Relaxed surfaces of NaTaTe2 (P63/mmc)

Miller indices refer to the conventional cell with roughly a = 3.8 Å, c = 16.2 Å. A slab's termination, or an adsorbate's site, needn't be the most stable one. Unless it was free, the lattice is the bulk crystal's, which may come from another functional.

A (10-10) slab (8 Na, 8 Ta and 16 Te atoms), relaxed in r2SCAN:
32
Lattice="3.8014 0 0 0 16.1362 0 0 0 28.0684" pbc="T T F"
Na 0 8.62 7.271
Te 1.901 6.324 7.748
Te 1.901 2.64 8.418
Ta 0 4.616 9.013
Te 0 10.3 9.682
Te 0 13.752 9.674
Na 1.901 16.096 10.191
Na 1.901 7.971 10.462
Ta 1.901 12.064 10.856
Ta 1.901 3.662 11.05
Te 0 5.661 11.651
Te 0 1.799 11.926
Te 1.901 10.191 12.93
Te 1.901 13.69 13.118
Ta 0 3.802 13.9
Na 0 7.852 13.898
Ta 0 11.87 14.168
Na 0 15.92 14.17
Te 1.901 5.622 14.951
Te 1.901 2.123 15.138
Te 0 9.867 16.143
Te 0 13.729 16.418
Ta 1.901 11.73 17.019
Ta 1.901 3.995 17.213
Na 1.901 16.039 17.607
Na 1.901 8.028 17.878
Te 0 2.232 18.387
Te 0 5.684 18.395
Ta 0 12.685 19.056
Te 1.901 10.708 19.651
Te 1.901 14.392 20.321
Na 0 0.552 20.798

A (10-10) slab (8 Na, 8 Ta and 16 Te atoms), relaxed in r2SCAN:
32
Lattice="3.8014 0 0 0 16.1362 0 0 0 26.9711" pbc="T T F"
Te 0 10.394 7.265
Te 0 13.811 7.265
Na 1.901 8.204 8.149
Na 1.901 16 8.149
Ta 1.901 12.102 8.476
Te 0 2.099 9.402
Te 0 5.969 9.402
Ta 1.901 4.034 10.03
Te 1.901 10.347 10.656
Te 1.901 13.857 10.656
Na 0 0.014 11.68
Na 0 8.054 11.68
Ta 0 12.102 11.774
Ta 0 4.034 12.044
Te 1.901 2.198 13.035
Te 1.901 5.87 13.035
Te 0 10.266 13.936
Te 0 13.938 13.936
Ta 1.901 12.102 14.927
Ta 1.901 4.034 15.198
Na 1.901 8.082 15.291
Na 1.901 16.122 15.291
Te 0 2.279 16.315
Te 0 5.789 16.315
Ta 0 12.102 16.941
Te 1.901 10.167 17.569
Te 1.901 14.038 17.569
Ta 0 4.034 18.495
Na 0 0.136 18.822
Na 0 7.932 18.822
Te 1.901 2.326 19.706
Te 1.901 5.743 19.706

A (0001) slab (4 Na, 4 Ta and 8 Te atoms), relaxed in r2SCAN:
16
Lattice="3.8014 0 0 0 6.5842 0 0 0 31.0362" pbc="T T F"
Na 0 6.572 7.732
Te 0 2.225 9.712
Te 1.901 5.46 9.757
Ta 0 0.03 11.473
Ta 1.901 3.262 11.48
Te 1.901 5.485 13.223
Te 0 2.197 13.254
Na 1.901 3.306 15.528
Na 0 6.57 15.508
Te 1.901 1.096 17.783
Te 0 4.391 17.813
Ta 0 0.03 19.557
Ta 1.901 3.262 19.563
Te 1.901 1.068 21.325
Te 0 4.417 21.279
Na 1.901 3.304 23.304

A (10-12) slab (8 Na, 8 Ta and 16 Te atoms), relaxed in r2SCAN with the first 12 atoms held:
32
Lattice="3.8014 0 0 0 17.4278 0 0 0 27.0925" pbc="T T F"
Te 0 8.751 11.867
Na 1.901 6.226 12.022
Na 0 14.94 12.022
Te 0 3.702 12.177
Te 0 12.001 13.193
Ta 0 1.248 13.546
Ta 1.901 9.961 13.546
Te 1.901 16.636 13.899
Te 1.901 7.507 14.915
Na 0 4.983 15.07
Na 1.901 13.697 15.07
Te 1.901 2.458 15.225
Te 1.901 2.019 7.992
Na 0 7.993 8.643
Te 1.901 10.318 8.689
Na 1.901 16.271 8.84
Te 1.901 5.684 8.932
Ta 0 3.644 9.273
Te 1.901 13.404 10.17
Ta 0 11.277 10.506
Ta 1.901 2.138 10.834
Te 0 0.129 10.913
Te 1.901 11.08 16.179
Ta 0 9.071 16.258
Ta 1.901 17.36 16.587
Te 0 15.233 16.922
Ta 1.901 7.565 17.819
Te 0 5.525 18.161
Na 0 12.365 18.253
Te 0 0.891 18.403
Na 1.901 3.216 18.449
Te 0 9.191 19.1

A (10-13) slab (8 Na, 8 Ta and 16 Te atoms), relaxed in r2SCAN with the first 15 atoms held:
32
Lattice="3.8014 0 0 1.9007 18.9187 0 0 0 27.5356" pbc="T T F"
Te 1.901 12.392 11.642
Ta 3.801 10.322 11.662
Te 3.801 2.646 12.11
Na 1.901 5.163 12.364
Te 3.801 7.68 12.618
Ta 0 0.004 13.066
Te 3.801 16.853 13.086
Na 3.801 13.763 13.768
Te 3.801 10.673 14.45
Ta 1.901 8.604 14.47
Te 1.901 0.928 14.918
Na 3.801 3.444 15.172
Te 1.901 5.961 15.426
Te 1.901 15.134 15.894
Ta 3.801 17.204 15.874
Te 1.901 1.723 7.703
Na 3.801 17.717 7.961
Ta 3.801 3.026 9.283
Te 1.901 5.093 9.304
Na 3.801 7.388 9.331
Te 1.901 9.651 9.693
Te 1.901 18.117 10.259
Ta 1.901 1.254 10.551
Na 1.901 15.276 11.177
Na 1.901 12.255 16.572
Ta 3.801 7.373 16.971
Te 1.901 9.383 17.227
Te 1.901 17.896 17.824
Te 3.801 3.507 18.283
Ta 1.901 5.576 18.269
Na 1.901 1.216 18.366
Te 3.801 6.974 19.764
